Relaxed structures from a DFT study of an O vacancy near the interface of Al2O3 on Ge(001)

They can include metastable forms and reference structures, such as a clean host or a free molecule. Learned potentials proposed many of the starting structures, and made any amorphous part.

A reaction's end (Al52Ge96H5O89, charge +1), relaxed in r2SCAN:
242
Lattice="11.3521 0 0 0 11.3521 0 0.9681 0.4424 29.8057" pbc="T T T"
O 8.526 8.687 0.091
Ge 5.017 10.537 0.428
Ge 2.054 1.938 0.521
Ge 4.387 4.198 0.491
Ge 7.454 1.397 0.668
Ge 10.591 4.845 0.746
Ge 1.07 6.51 0.821
Ge 7.452 7.398 0.859
Ge 9.877 9.668 0.882
Ge 3.352 0.289 1.889
Ge 5.968 2.898 1.921
Ge 0.301 3.005 1.931
Ge 3.079 5.714 1.958
Ge 5.834 8.773 1.991
Ge 8.85 5.813 2.121
Ge 0.241 8.437 2.08
Ge 8.772 0.043 2.164
Ge 1.761 10.081 3.218
Ge 4.473 7.219 3.34
Ge 10.287 1.512 3.384
Ge 7.343 4.362 3.377
Ge 4.638 1.557 3.503
Ge 1.772 4.276 3.469
Ge 7.348 9.981 3.536
Ge 10.196 7.196 3.631
Ge 0.368 0.089 4.769
Ge 8.81 2.928 4.785
Ge 5.941 5.812 4.782
Ge 3.089 8.644 4.766
Ge 5.993 0.096 4.911
Ge 3.173 2.912 4.907
Ge 0.327 5.711 4.876
Ge 8.781 8.62 4.97
Ge 10.236 4.31 6.25
Ge 1.715 7.199 6.248
Ge 4.534 10.009 6.236
Ge 1.746 1.47 6.267
Ge 7.432 1.52 6.284
Ge 4.577 4.384 6.265
Ge 7.36 7.162 6.291
Ge 10.267 10.063 6.259
Ge 0.304 2.892 7.656
Ge 6 2.951 7.68
Ge 8.821 5.737 7.654
Ge 3.146 5.784 7.676
Ge 0.291 8.601 7.673
Ge 5.948 8.604 7.667
Ge 3.162 11.418 7.676
Ge 8.855 11.46 7.702
Ge 4.578 1.498 9.095
Ge 10.265 1.52 9.122
Ge 1.734 4.308 9.077
Ge 7.44 4.343 9.098
Ge 10.228 7.148 9.094
Ge 4.564 7.191 9.094
Ge 1.734 10.015 9.062
Ge 7.391 10.013 9.083
Ge 3.138 2.882 10.532
Ge 8.848 2.938 10.53
Ge 11.666 5.708 10.503
Ge 6.011 5.771 10.47
Ge 3.13 8.604 10.472
Ge 8.782 8.558 10.499
Ge 0.366 11.451 10.48
Ge 6.016 11.461 10.528
Ge 10.264 10.019 11.786
Ge 4.621 4.334 11.855
Ge 1.747 7.155 11.867
Ge 4.522 10.034 11.877
Ge 1.73 1.46 12.02
Ge 7.447 1.544 11.963
Ge 10.284 4.292 11.995
Ge 7.371 7.138 11.979
Ge 3.216 5.745 13.239
Ge 11.614 8.568 13.182
Ge 8.949 11.432 13.249
Ge 5.891 8.623 13.299
Ge 5.98 2.967 13.367
Ge 8.828 5.692 13.39
Ge 3.154 11.356 13.426
Ge 11.651 2.834 13.498
Ge 7.378 10.115 14.513
Ge 1.893 4.322 14.695
Ge 10.205 7.272 14.673
Ge 1.614 9.852 14.709
Ge 4.617 1.477 14.778
Ge 4.553 7.13 14.775
Ge 7.509 4.217 14.918
Ge 10.296 1.272 14.976
Ge 11.768 5.855 15.841
Ge 6.511 0.514 15.934
Ge 8.618 8.677 15.971
Ge 6.381 6.087 16.059
Ge 2.783 8.255 16.119
Ge 8.376 2.198 16.208
Ge 3.445 3.08 16.188
H 1.689 1.033 16.387
Ge 0.597 11.326 16.351
O 7.544 7.374 16.645
O 4.774 3.996 16.924
O 1.442 7.062 16.869
H 11.046 5.141 17.002
H 6.195 11.223 17.25
O 9.079 9.652 17.332
O 2.473 2.561 17.541
O 3.372 9.138 17.476
O 5.941 6.114 17.834
O 11.728 10.781 17.989
O 8.641 2.4 18.06
O 6.271 9.313 18.105
Al 5.215 4.646 18.464
Al 0.985 6.765 18.623
Al 6.619 7.632 18.561
Al 4.611 9.224 18.655
Al 1.647 3.306 18.805
O 5.847 1.308 18.913
O 1.753 5.153 18.866
Al 7.108 2.415 19.04
Al 8.569 9.539 19.002
O 11.267 3.206 19.078
O 10.701 6.266 19.356
O 8.155 7.81 19.405
O 1.336 8.25 19.381
Al 11.813 9.756 19.396
O 6.523 3.987 19.507
O 5.025 7.801 19.619
Al 9.818 2.275 19.657
O 4.278 4.799 19.873
O 10.155 9.241 19.852
O 4.373 10.515 19.855
O 7.716 10.744 19.974
Al 5.99 11.334 19.991
Al 11.052 4.702 20.191
O 8.07 2.005 20.433
O 2.387 3.139 20.391
Al 9.79 7.534 20.356
Al 2.652 5.005 20.478
O 10.21 0.773 20.58
O 1.349 10.753 20.7
O 9.721 3.791 20.867
Al 5.612 4.394 21.122
Al 3.087 10.545 21.093
O 2.996 6.605 21.23
O 0.977 5.142 21.332
Al 4.562 7.547 21.31
Al 8.261 0.341 21.462
O 5.679 6.104 21.61
O 6.281 0.432 21.736
Al 11.55 0.452 21.665
O 11.125 7.519 21.749
Al 8.426 3.101 21.799
O 8.78 6.942 21.79
Al 2.685 2.38 21.945
Al 1.381 6.803 21.946
O 3.458 0.694 22.022
O 3.515 9.057 21.992
O 4.579 3.284 22.073
O 6.23 8.441 22.148
O 7.196 4.211 22.314
Al 7.085 6.907 22.257
O 0.934 1.882 22.375
O 8.754 1.614 22.684
O 8.371 10.309 22.731
Al 5.007 0.675 22.948
Al 10.014 7.119 23.071
O 11.228 10.872 23.159
Al 6.765 9.665 23.277
O 2.572 3.256 23.534
O 1.633 6.847 23.624
Al 3.856 9.13 23.746
O 5.186 10.423 23.73
Al 4.299 3.447 23.834
O 7.399 6.42 23.94
Al 9.725 10.24 23.977
Al 0.874 2.692 24.087
Al 7.068 4.592 24.11
O 10.36 5.788 24.22
O 9.921 8.454 24.206
O 4.864 1.813 24.295
Al 8.845 1.82 24.418
O 10.266 2.906 24.432
O 4.439 7.649 24.372
O 5.272 4.797 24.521
O 7.352 2.802 24.56
O 2.603 10.056 24.636
Al 1.029 10.913 24.565
Al 12.109 5.943 24.724
O 7.095 9.021 24.941
O 9.01 11.512 25.03
O 1.29 1.231 25.077
O 0.855 4.255 25.181
Al 9.919 4.418 25.399
Al 4.855 6.372 25.441
Al 7.654 7.362 25.432
O 11.222 10.043 25.592
O 8.133 4.742 25.688
Al 5.183 1.431 26.046
Al 10.7 8.25 25.965
O 11.978 6.959 26.165
O 6.578 11.675 26.209
Al 7.296 3.255 26.337
Al 6.421 9.92 26.376
Al 3.215 10.141 26.384
O 3.716 0.572 26.457
O 6.31 6.83 26.488
O 9.05 7.586 26.458
O 2.747 3.102 26.666
O 3.718 5.882 26.703
Al 2.123 1.439 26.793
O 8.55 2.122 26.77
O 5.668 2.936 26.816
Al 8.388 11.627 26.767
Al 0.892 3.841 26.965
O 10.431 4.054 27.047
O 2.716 8.503 26.97
O 4.845 9.573 26.966
O 1.683 10.968 27.238
Al 2.102 6.832 27.283
O 7.921 9.918 27.384
O 11.92 2.168 27.495
Al 11.258 10.56 27.455
Al 3.425 4.36 27.633
O 9.971 11.731 27.604
Al 10.129 2.266 27.75
O 10.705 8.897 27.671
O 1.744 5.085 27.885
Al 8.99 8.617 28.004
Al 6.378 6.782 28.302
Al 3.852 8.589 28.446
O 6.217 5.142 28.87
O 7.984 7.406 28.927
H 5.538 10.478 28.889
O 2.596 1.348 28.975
O 2.53 7.309 28.981
Al 2.123 11.024 29.012
O 5.228 7.764 29.063
H 10.965 5.007 29.186
O 11.761 10.771 29.315
O 9.514 2.61 29.372
O 3.935 3.758 29.366
O 3.287 9.904 29.463
O 7.307 0.711 29.64

A reaction's end (Al52Ge96H5O89, charge +1), relaxed in r2SCAN:
242
Lattice="11.3521 0 0 0 11.3521 0 0.9681 0.4424 29.8057" pbc="T T T"
O 8.514 8.729 0.081
Ge 5.024 10.538 0.422
Ge 2.058 1.945 0.509
Ge 4.395 4.213 0.472
Ge 7.476 1.39 0.7
Ge 10.587 4.841 0.728
Ge 1.065 6.507 0.813
Ge 7.456 7.419 0.829
Ge 9.873 9.686 0.879
Ge 3.347 0.281 1.873
Ge 5.964 2.9 1.911
Ge 0.288 2.995 1.911
Ge 3.071 5.702 1.955
Ge 5.825 8.761 1.981
Ge 8.841 5.815 2.092
Ge 0.231 8.434 2.07
Ge 8.762 11.376 2.202
Ge 1.757 10.073 3.207
Ge 4.468 7.206 3.331
Ge 10.287 1.505 3.383
Ge 7.338 4.362 3.361
Ge 4.629 1.546 3.489
Ge 1.756 4.255 3.458
Ge 7.332 9.95 3.546
Ge 10.184 7.183 3.616
Ge 0.363 0.074 4.765
Ge 8.799 2.919 4.772
Ge 5.931 5.796 4.775
Ge 3.079 8.627 4.755
Ge 5.974 0.077 4.904
Ge 3.153 2.883 4.897
Ge 0.309 5.69 4.862
Ge 8.766 8.588 4.971
Ge 10.217 4.292 6.246
Ge 4.558 4.357 6.242
Ge 1.701 7.176 6.229
Ge 4.518 9.987 6.233
Ge 10.258 10.042 6.24
Ge 1.734 1.442 6.28
Ge 7.418 1.503 6.264
Ge 7.346 7.133 6.299
Ge 0.279 2.871 7.657
Ge 5.971 2.92 7.657
Ge 8.799 5.701 7.665
Ge 3.128 5.753 7.651
Ge 0.273 8.57 7.654
Ge 5.929 8.579 7.667
Ge 3.14 11.371 7.691
Ge 8.841 11.435 7.676
Ge 4.566 1.464 9.084
Ge 10.234 1.485 9.113
Ge 1.716 4.292 9.066
Ge 7.391 4.304 9.093
Ge 4.54 7.146 9.078
Ge 10.217 7.124 9.085
Ge 1.708 9.951 9.075
Ge 7.389 9.991 9.065
Ge 3.115 2.85 10.505
Ge 8.782 2.883 10.514
Ge 5.974 5.74 10.476
Ge 11.654 5.694 10.503
Ge 3.096 8.508 10.484
Ge 8.767 8.526 10.485
Ge 6.011 11.425 10.514
Ge 11.681 11.403 10.467
Ge 4.53 9.948 11.816
Ge 10.233 9.98 11.794
Ge 4.571 4.298 11.855
Ge 10.217 4.276 11.919
Ge 1.71 1.415 11.972
Ge 7.404 1.499 11.997
Ge 1.727 7.083 11.956
Ge 7.353 7.114 11.965
Ge 11.615 8.582 13.222
Ge 5.865 8.565 13.305
Ge 3.201 11.308 13.325
Ge 8.902 11.36 13.276
Ge 11.553 2.794 13.37
Ge 5.93 2.968 13.379
Ge 3.176 5.604 13.355
Ge 8.804 5.67 13.362
Ge 7.322 10.056 14.572
Ge 1.74 4.123 14.748
Ge 10.202 7.237 14.657
Ge 1.687 9.89 14.708
Ge 4.59 1.42 14.759
Ge 4.548 7.06 14.803
Ge 10.275 1.289 14.921
Ge 7.497 4.194 14.899
Ge 6.504 0.521 15.949
Ge 11.731 5.8 15.859
Ge 2.535 2.055 15.964
Ge 8.633 8.636 15.98
Ge 6.423 6.049 16.076
Ge 2.807 8.242 16.115
Ge 8.366 2.215 16.155
Ge 0.721 11.508 16.29
O 7.581 7.316 16.668
O 1.467 7.013 16.82
H 10.994 5.182 17.063
O 9.119 9.635 17.317
O 3.435 9.134 17.45
H 6.161 11.502 17.374
O 6.099 3.323 17.555
O 2.886 2.475 17.798
O 5.951 6.053 17.847
O 8.684 2.339 17.958
O 11.886 10.977 17.951
O 6.322 9.27 18.067
H 3.74 2.164 18.179
Al 1.036 6.753 18.593
Al 6.637 7.596 18.562
Al 4.665 9.214 18.647
Al 5.655 4.543 18.67
Al 6.961 2.392 18.841
O 1.869 5.127 18.788
Al 1.721 3.308 18.86
O 11.348 3.147 19.03
Al 8.543 9.514 18.976
O 5.675 1.289 19.195
O 1.337 8.301 19.242
O 10.757 6.257 19.325
Al 11.835 9.815 19.316
O 8.192 7.774 19.373
Al 9.788 2.239 19.537
O 5.068 7.785 19.616
O 10.182 9.258 19.788
O 4.441 4.754 19.866
O 4.385 10.439 19.898
O 6.791 3.945 19.984
O 7.699 10.675 20.008
Al 11.03 4.67 20.145
O 8.065 1.849 20.2
Al 5.99 11.28 20.164
Al 9.825 7.542 20.335
O 2.494 3.142 20.398
Al 2.778 5.01 20.408
O 10.238 0.761 20.567
O 9.621 3.781 20.65
O 1.367 10.769 20.666
O 3 6.622 21.148
Al 3.09 10.541 21.113
O 1.012 5.089 21.231
Al 8.469 0.371 21.345
Al 5.62 4.459 21.319
Al 4.565 7.603 21.317
Al 8.132 3.203 21.415
Al 11.597 0.472 21.655
O 5.649 6.187 21.712
O 11.147 7.469 21.726
O 8.769 7.006 21.783
Al 1.39 6.715 21.923
O 6.241 11.555 21.937
O 3.439 0.707 22.048
Al 2.704 2.429 21.996
O 3.502 9.058 22.027
O 6.237 8.546 22.124
O 4.519 3.353 22.164
Al 7.078 7.011 22.31
O 0.941 1.925 22.352
O 7.172 4.263 22.432
O 8.607 1.793 22.487
O 8.482 10.394 22.671
Al 4.922 0.652 23.064
Al 10.008 7.137 23.062
Al 6.757 9.898 23.134
O 11.257 10.915 23.151
O 2.53 3.284 23.59
O 1.679 6.734 23.59
Al 3.843 9.126 23.786
Al 4.253 3.494 23.928
O 5.116 10.427 23.86
O 7.41 6.476 23.97
Al 9.741 10.293 23.989
Al 0.832 2.708 24.098
Al 8.792 1.892 24.202
Al 7.091 4.622 24.181
O 10.351 5.809 24.219
O 9.958 8.488 24.177
O 4.814 1.851 24.342
O 10.247 2.907 24.407
O 4.427 7.64 24.373
O 7.336 2.799 24.639
O 5.279 4.825 24.573
Al 1.023 10.94 24.576
Al 12.093 5.949 24.728
O 2.57 10.053 24.655
O 7.128 9.152 24.845
O 8.987 11.642 24.965
O 1.276 1.254 25.085
O 12.146 4.265 25.208
Al 9.922 4.411 25.406
Al 7.637 7.503 25.393
Al 4.873 6.4 25.46
O 11.171 10.094 25.575
O 8.143 4.744 25.724
Al 10.696 8.28 25.948
Al 5.155 1.486 26.087
O 11.993 7 26.145
O 6.559 0.401 26.197
Al 6.412 9.997 26.298
Al 7.28 3.27 26.399
O 9.037 7.658 26.425
Al 3.223 10.163 26.389
O 3.701 0.594 26.477
O 6.322 6.922 26.477
O 2.742 3.119 26.639
O 3.743 5.904 26.724
Al 8.376 11.721 26.732
Al 2.107 1.46 26.798
O 5.609 3.014 26.843
O 8.452 2.171 27.028
Al 0.882 3.856 26.986
O 2.739 8.518 26.972
O 4.863 9.608 26.955
O 10.417 4.052 27.07
O 1.668 10.976 27.232
Al 2.118 6.846 27.28
O 7.916 9.985 27.327
Al 11.244 10.592 27.444
O 11.926 2.189 27.53
O 9.976 0.417 27.555
Al 3.459 4.357 27.608
O 10.704 8.928 27.661
Al 10.12 2.287 27.804
O 1.762 5.1 27.875
Al 8.973 8.684 27.967
Al 6.381 6.829 28.287
Al 3.859 8.613 28.448
O 6.231 5.184 28.865
O 7.986 7.458 28.897
H 5.561 10.486 28.875
O 2.608 1.357 28.962
O 2.525 7.333 28.982
Al 2.111 11.039 29.003
O 5.228 7.787 29.078
H 10.965 5.014 29.164
O 11.747 10.807 29.317
O 3.945 3.764 29.359
O 9.641 2.571 29.492
O 3.282 9.927 29.46
O 7.327 0.709 29.672

A reaction's end (Al52Ge96H5O89, charge +1), relaxed in HSE06:
242
Lattice="11.3521 0 0 0 11.3521 0 0.9681 0.4424 29.8057" pbc="T T T"
O 8.535 8.681 0.087
Ge 2.047 1.939 0.529
Ge 4.373 4.202 0.497
Ge 5.002 10.522 0.455
Ge 7.434 1.4 0.655
Ge 10.594 4.848 0.761
Ge 1.068 6.52 0.823
Ge 7.459 7.404 0.85
Ge 9.875 9.671 0.869
Ge 3.34 0.287 1.9
Ge 5.959 2.902 1.922
Ge 0.308 3.012 1.948
Ge 3.074 5.72 1.966
Ge 5.844 8.769 2.006
Ge 8.773 0.054 2.15
Ge 8.846 5.819 2.125
Ge 0.237 8.447 2.081
Ge 1.757 10.084 3.225
Ge 4.475 7.221 3.347
Ge 10.286 1.516 3.385
Ge 7.338 4.364 3.378
Ge 4.633 1.562 3.508
Ge 1.773 4.285 3.48
Ge 7.355 9.992 3.536
Ge 10.194 7.202 3.633
Ge 0.364 0.091 4.775
Ge 8.807 2.931 4.785
Ge 5.94 5.814 4.787
Ge 3.088 8.648 4.77
Ge 5.993 0.103 4.912
Ge 3.174 2.918 4.915
Ge 0.326 5.718 4.88
Ge 8.782 8.629 4.972
Ge 4.535 10.014 6.237
Ge 1.744 1.475 6.27
Ge 7.431 1.526 6.287
Ge 10.233 4.314 6.251
Ge 4.577 4.389 6.274
Ge 1.715 7.205 6.253
Ge 7.359 7.168 6.292
Ge 10.267 10.069 6.266
Ge 0.302 2.898 7.659
Ge 5.999 2.954 7.686
Ge 8.821 5.743 7.655
Ge 3.144 5.79 7.682
Ge 0.29 8.605 7.679
Ge 5.947 8.61 7.671
Ge 3.162 11.423 7.678
Ge 8.853 11.464 7.707
Ge 4.577 1.502 9.099
Ge 10.264 1.526 9.127
Ge 1.732 4.313 9.082
Ge 7.439 4.349 9.101
Ge 4.562 7.198 9.101
Ge 10.227 7.152 9.099
Ge 1.735 10.02 9.065
Ge 7.39 10.017 9.089
Ge 3.135 2.886 10.535
Ge 8.846 2.944 10.534
Ge 11.663 5.712 10.509
Ge 6.011 5.777 10.474
Ge 3.127 8.611 10.478
Ge 8.781 8.561 10.505
Ge 0.367 11.458 10.482
Ge 6.015 11.465 10.534
Ge 10.266 10.024 11.788
Ge 4.62 4.337 11.856
Ge 1.744 7.161 11.874
Ge 4.522 10.039 11.884
Ge 1.729 1.464 12.025
Ge 7.446 1.549 11.968
Ge 10.283 4.295 12.001
Ge 7.371 7.141 11.986
Ge 3.212 5.746 13.238
Ge 11.611 8.575 13.191
Ge 8.952 11.439 13.249
Ge 5.888 8.623 13.305
Ge 5.979 2.973 13.371
Ge 8.827 5.694 13.398
Ge 3.153 11.363 13.433
Ge 11.646 2.835 13.502
Ge 7.378 10.122 14.508
Ge 1.885 4.326 14.696
Ge 10.198 7.279 14.682
Ge 1.618 9.86 14.717
Ge 4.612 1.491 14.782
Ge 4.546 7.128 14.776
Ge 7.504 4.221 14.925
Ge 10.294 1.274 14.98
Ge 11.771 5.869 15.849
Ge 6.508 0.521 15.929
Ge 8.605 8.68 15.976
Ge 6.37 6.089 16.071
Ge 2.786 8.255 16.124
Ge 8.374 2.205 16.215
Ge 3.438 3.095 16.194
H 1.684 1.047 16.406
Ge 0.6 11.332 16.357
O 7.515 7.393 16.637
O 4.755 4.021 16.928
O 1.458 7.063 16.868
H 11.054 5.164 17.02
H 6.185 11.21 17.235
O 9.071 9.642 17.336
O 2.463 2.574 17.539
O 3.408 9.12 17.471
O 5.961 6.104 17.846
O 11.724 10.765 17.981
O 8.64 2.408 18.059
O 6.29 9.327 18.154
Al 5.214 4.645 18.47
Al 0.983 6.761 18.623
Al 6.624 7.631 18.572
Al 4.62 9.22 18.669
Al 1.647 3.311 18.812
O 5.873 1.281 18.903
O 1.756 5.156 18.867
Al 7.115 2.402 19.046
Al 8.568 9.53 19.005
O 11.268 3.213 19.082
O 10.702 6.26 19.356
O 8.163 7.8 19.406
O 1.328 8.248 19.371
Al 11.81 9.752 19.393
O 6.508 3.966 19.509
O 5.03 7.792 19.621
Al 9.824 2.279 19.668
O 10.157 9.233 19.85
O 4.279 4.802 19.878
O 4.379 10.509 19.861
O 7.736 10.74 19.985
Al 6.008 11.311 19.982
Al 11.053 4.702 20.192
O 8.081 2.001 20.436
O 2.391 3.143 20.395
Al 9.795 7.529 20.357
Al 2.653 5.008 20.476
O 10.232 0.784 20.579
O 1.356 10.746 20.697
O 9.726 3.787 20.87
Al 5.613 4.391 21.122
Al 3.094 10.54 21.095
O 2.993 6.607 21.229
O 0.98 5.139 21.326
Al 4.564 7.542 21.312
Al 8.254 0.339 21.472
O 5.68 6.1 21.611
O 6.287 0.42 21.728
Al 11.564 0.451 21.663
O 11.123 7.507 21.746
Al 8.431 3.096 21.804
O 8.781 6.946 21.794
Al 2.696 2.378 21.945
Al 1.378 6.795 21.943
O 3.466 0.692 22.015
O 3.522 9.054 21.996
O 4.587 3.278 22.072
O 6.229 8.429 22.153
O 7.204 4.218 22.302
Al 7.087 6.899 22.257
O 0.952 1.875 22.376
O 8.756 1.608 22.686
O 8.37 10.301 22.728
Al 5.013 0.667 22.939
Al 10.018 7.115 23.07
O 11.244 10.867 23.156
Al 6.768 9.655 23.275
O 2.585 3.248 23.535
O 1.622 6.837 23.618
Al 3.865 9.125 23.749
O 5.193 10.418 23.723
Al 4.312 3.436 23.83
O 7.398 6.416 23.939
Al 9.736 10.234 23.956
Al 0.885 2.688 24.083
Al 7.068 4.592 24.099
O 10.36 5.787 24.221
O 9.931 8.454 24.2
O 4.871 1.801 24.288
Al 8.855 1.819 24.425
O 10.277 2.905 24.412
O 4.433 7.642 24.381
O 7.355 2.805 24.525
O 5.273 4.79 24.521
O 2.614 10.058 24.637
Al 1.038 10.912 24.566
Al 12.104 5.943 24.724
O 7.089 9.011 24.938
O 9.025 11.498 25.007
O 1.296 1.23 25.074
O 0.857 4.253 25.173
Al 9.922 4.407 25.383
Al 4.851 6.364 25.445
Al 7.647 7.355 25.431
O 11.234 10.038 25.588
O 8.137 4.73 25.67
Al 5.193 1.417 26.038
Al 10.697 8.25 25.955
O 11.98 6.967 26.158
O 6.59 11.664 26.189
Al 7.307 3.238 26.299
O 9.045 7.584 26.449
Al 6.42 9.914 26.369
Al 3.218 10.148 26.385
O 3.716 0.581 26.46
O 6.307 6.822 26.489
O 8.58 2.106 26.684
O 2.738 3.109 26.686
O 3.712 5.882 26.711
Al 8.4 11.608 26.73
Al 2.119 1.444 26.788
O 5.699 2.909 26.805
Al 0.885 3.841 26.956
O 10.428 4.049 27.031
O 2.718 8.509 26.974
O 4.844 9.584 26.96
O 1.682 10.975 27.231
Al 2.098 6.842 27.282
O 7.922 9.915 27.37
Al 11.256 10.558 27.443
O 11.912 2.168 27.482
O 9.967 11.726 27.587
Al 10.124 2.26 27.722
Al 3.393 4.376 27.651
O 10.694 8.899 27.656
O 1.722 5.097 27.878
Al 8.984 8.614 27.99
Al 6.369 6.786 28.303
Al 3.844 8.594 28.445
O 6.204 5.156 28.888
O 7.977 7.416 28.927
H 5.529 10.451 28.918
O 2.57 1.353 28.994
O 2.525 7.31 28.981
Al 2.116 11.029 29.003
O 5.222 7.774 29.053
H 10.968 4.994 29.203
O 9.455 2.6 29.32
O 11.756 10.759 29.3
O 3.92 3.764 29.378
O 3.277 9.911 29.455
O 7.275 0.706 29.678
